Relaxed surfaces of Ga3CaNi (Pm-3m)

Miller indices refer to the conventional cell with roughly a = 4.5 Å. A slab's termination, or an adsorbate's site, needn't be the most stable one. Unless it was free, the lattice is the bulk crystal's, which may come from another functional.

A (111) slab (12 Ca, 36 Ga and 12 Ni atoms), relaxed in r2SCAN with the first 22 atoms held:
60
Lattice="6.4498 0 0 0 11.1714 0 0 0 30.8188" pbc="T T F"
Ni 0 3.724 12.776
Ni 3.225 9.31 12.776
Ga 0 1.862 14.093
Ca 3.225 1.862 14.093
Ga 1.612 4.655 14.093
Ga 4.837 4.655 14.093
Ca 0 7.448 14.093
Ga 3.225 7.448 14.093
Ga 1.612 10.24 14.093
Ga 4.837 10.24 14.093
Ni 0 0 15.409
Ni 3.225 5.586 15.409
Ga 1.612 0.931 16.726
Ga 4.837 0.931 16.726
Ca 0 3.724 16.726
Ga 3.225 3.724 16.726
Ga 1.612 6.517 16.726
Ga 4.837 6.517 16.726
Ga 0 9.31 16.726
Ca 3.225 9.31 16.726
Ni 3.225 1.862 18.043
Ni 0 7.448 18.043
Ga 3.225 5.06 8.249
Ga 0 9.02 8.457
Ni 0 0.144 8.563
Ga 1.804 7.074 8.744
Ga 4.646 7.074 8.744
Ca 3.225 9.852 8.692
Ga 1.834 1.392 9.128
Ga 4.616 1.392 9.128
Ca 0 4.137 9.069
Ni 3.225 3.231 9.565
Ni 0 7.362 10.281
Ca 0 11.063 11.29
Ga 3.225 0.358 11.421
Ca 3.225 5.508 11.443
Ga 1.736 8.292 11.385
Ga 4.714 8.292 11.385
Ga 1.839 2.718 11.508
Ga 4.611 2.718 11.508
Ga 0 5.691 11.72
Ga 3.225 11.066 19.099
Ga 1.386 2.867 19.31
Ga 5.064 2.867 19.31
Ca 0 0.078 19.376
Ga 0 5.228 19.397
Ga 1.489 8.465 19.434
Ga 4.961 8.465 19.434
Ca 3.225 5.694 19.529
Ni 3.225 9.396 20.537
Ni 0 2.355 21.254
Ca 3.225 1.449 21.749
Ga 1.391 4.193 21.69
Ga 5.059 4.193 21.69
Ca 0 6.905 22.127
Ga 1.421 9.684 22.075
Ga 5.028 9.684 22.075
Ni 3.225 5.442 22.256
Ga 3.225 7.737 22.362
Ga 0 0.526 22.57

A (111) slab (6 Ca, 18 Ga and 6 Ni atoms), relaxed in r2SCAN with the first 10 atoms held:
30
Lattice="6.4498 0 0 3.2249 5.5857 0 0 0 29.5022" pbc="T T F"
Ni 3.225 1.862 12.776
Ga 1.612 0.931 14.093
Ga 4.837 0.931 14.093
Ga 3.225 3.724 14.093
Ca 6.45 3.724 14.093
Ni 0 0 15.409
Ca 3.225 1.862 16.726
Ga 6.45 1.862 16.726
Ga 4.837 4.655 16.726
Ga 8.062 4.655 16.726
Ni 0 0 8.032
Ga 6.45 2.207 8.408
Ga 5.136 4.482 8.408
Ga 7.764 4.482 8.408
Ca 3.225 1.862 8.579
Ni 6.45 3.724 10.305
Ca 0 0 10.817
Ga 3.225 0.023 11.468
Ga 1.632 2.781 11.468
Ga 4.817 2.781 11.468
Ni 6.45 3.724 18.22
Ca 0 0 19.136
Ga 3.225 0.281 19.317
Ga 1.856 2.652 19.317
Ga 4.594 2.652 19.317
Ni 3.225 1.862 21.219
Ca 6.45 3.724 21.678
Ga 1.297 0.749 21.908
Ga 5.152 0.749 21.908
Ga 3.225 4.088 21.908

A (100) slab (3 Ca, 9 Ga and 3 Ni atoms), relaxed in r2SCAN with the first 5 atoms held:
15
Lattice="4.5607 0 0 0 4.5607 0 0 0 26.4218" pbc="T T F"
Ca 0 0 12.071
Ga 2.28 2.28 12.071
Ga 2.28 0 14.351
Ga 0 2.28 14.351
Ni 2.28 2.28 14.351
Ca 0 0 7.164
Ga 2.28 2.28 7.401
Ga 2.28 0 9.443
Ga 0 2.28 9.443
Ni 2.28 2.28 9.882
Ga 2.28 2.28 16.621
Ca 0 0 16.852
Ni 2.28 2.28 18.85
Ga 2.28 0 19.271
Ga 0 2.28 19.271

A (210) slab (12 Ca, 36 Ga and 12 Ni atoms), relaxed in r2SCAN with the first 24 atoms held:
60
Lattice="9.1214 0 0 0 10.1981 0 0 0 27.2577" pbc="T T F"
Ga 2.28 3.059 11.589
Ga 6.841 3.059 11.589
Ca 0 8.158 11.589
Ca 4.561 8.158 11.589
Ga 0 1.02 12.609
Ni 2.28 1.02 12.609
Ga 4.561 1.02 12.609
Ni 6.841 1.02 12.609
Ga 2.28 6.119 12.609
Ga 6.841 6.119 12.609
Ca 0 4.079 13.629
Ca 4.561 4.079 13.629
Ga 2.28 9.178 13.629
Ga 6.841 9.178 13.629
Ga 2.28 2.04 14.649
Ga 6.841 2.04 14.649
Ga 0 7.139 14.649
Ni 2.28 7.139 14.649
Ga 4.561 7.139 14.649
Ni 6.841 7.139 14.649
Ca 0 0 15.668
Ca 4.561 0 15.668
Ga 2.28 5.099 15.668
Ga 6.841 5.099 15.668
Ga 2.203 0.977 7.907
Ca 9.12 6.023 8.112
Ga 5.401 8.749 8.478
Ga 0.706 9.1 8.504
Ga 2.142 3.355 8.745
Ni 3.182 9.203 8.764
Ga 6.683 4.139 9.028
Ni 7.631 8.61 9.044
Ca 4.837 1.759 9.339
Ga 4.027 4.856 9.323
Ca 8.755 1.909 9.434
Ga 2.537 7.134 9.478
Ga 6.758 6.642 9.902
Ga 2.322 0.229 10.487
Ni 1.821 5.12 10.547
Ga 6.885 10.048 10.622
Ga 8.571 4.918 10.874
Ni 5.456 4.996 11.082
Ni 0.895 3.162 16.176
Ga 4.011 3.24 16.384
Ga 2.324 8.309 16.635
Ni 6.381 3.038 16.711
Ga 6.882 7.929 16.77
Ga 2.197 1.516 17.356
Ga 7.097 1.025 17.78
Ca 4.194 6.249 17.824
Ga 8.587 3.302 17.935
Ca 0.276 6.4 17.918
Ga 2.122 4.019 18.23
Ni 3.071 9.746 18.214
Ga 6.702 4.803 18.513
Ni 7.743 9.154 18.494
Ga 5.266 9.257 18.754
Ga 0.84 9.607 18.779
Ca 4.559 2.136 19.145
Ga 6.764 7.181 19.351

A (211) slab (12 Ca, 36 Ga and 12 Ni atoms), relaxed in r2SCAN with the first 26 atoms held:
60
Lattice="7.8994 0 0 0 12.8996 0 0 0 26.1914" pbc="T T F"
Ni 1.317 0 11.234
Ca 5.266 0 11.234
Ga 5.266 3.225 11.234
Ni 1.317 6.45 11.234
Ca 5.266 6.45 11.234
Ga 5.266 9.675 11.234
Ga 0 1.612 12.165
Ga 0 4.837 12.165
Ga 0 8.062 12.165
Ga 0 11.287 12.165
Ga 2.633 0 13.096
Ca 2.633 3.225 13.096
Ni 6.583 3.225 13.096
Ga 2.633 6.45 13.096
Ca 2.633 9.675 13.096
Ni 6.583 9.675 13.096
Ga 5.266 1.612 14.027
Ga 5.266 4.837 14.027
Ga 5.266 8.062 14.027
Ga 5.266 11.287 14.027
Ca 0 0 14.958
Ni 3.95 0 14.958
Ga 0 3.225 14.958
Ca 0 6.45 14.958
Ni 3.95 6.45 14.958
Ga 0 9.675 14.958
Ca 2.965 6.494 8.089
Ga 2.851 3.1 8.211
Ga 5.992 6.095 8.235
Ga 1.219 0.969 8.627
Ga 5.575 8.634 8.665
Ga 5.491 11.379 8.73
Ga 5.299 1.929 8.828
Ni 4.811 4.274 9.022
Ca 0.458 10.558 9.039
Ni 6.961 0.311 9.207
Ga 0.027 7.346 9.249
Ca 7.838 3.752 9.26
Ga 2.931 12.131 9.465
Ni 3.747 9.95 9.597
Ga 2.188 8.422 10.284
Ga 2.862 4.621 10.493
Ga 2.921 1.828 10.565
Ga 2.345 1.828 15.626
Ga 2.404 4.621 15.698
Ga 3.078 8.422 15.908
Ni 1.519 9.95 16.595
Ga 2.335 12.131 16.726
Ca 5.327 3.752 16.931
Ga 5.239 7.346 16.942
Ni 6.204 0.311 16.984
Ni 0.456 4.274 17.169
Ca 4.809 10.558 17.153
Ga 7.867 1.929 17.363
Ga 7.59 8.634 17.527
Ga 7.675 11.379 17.462
Ga 4.047 0.969 17.564
Ga 2.415 3.1 17.981
Ga 7.173 6.095 17.956
Ca 2.301 6.494 18.103
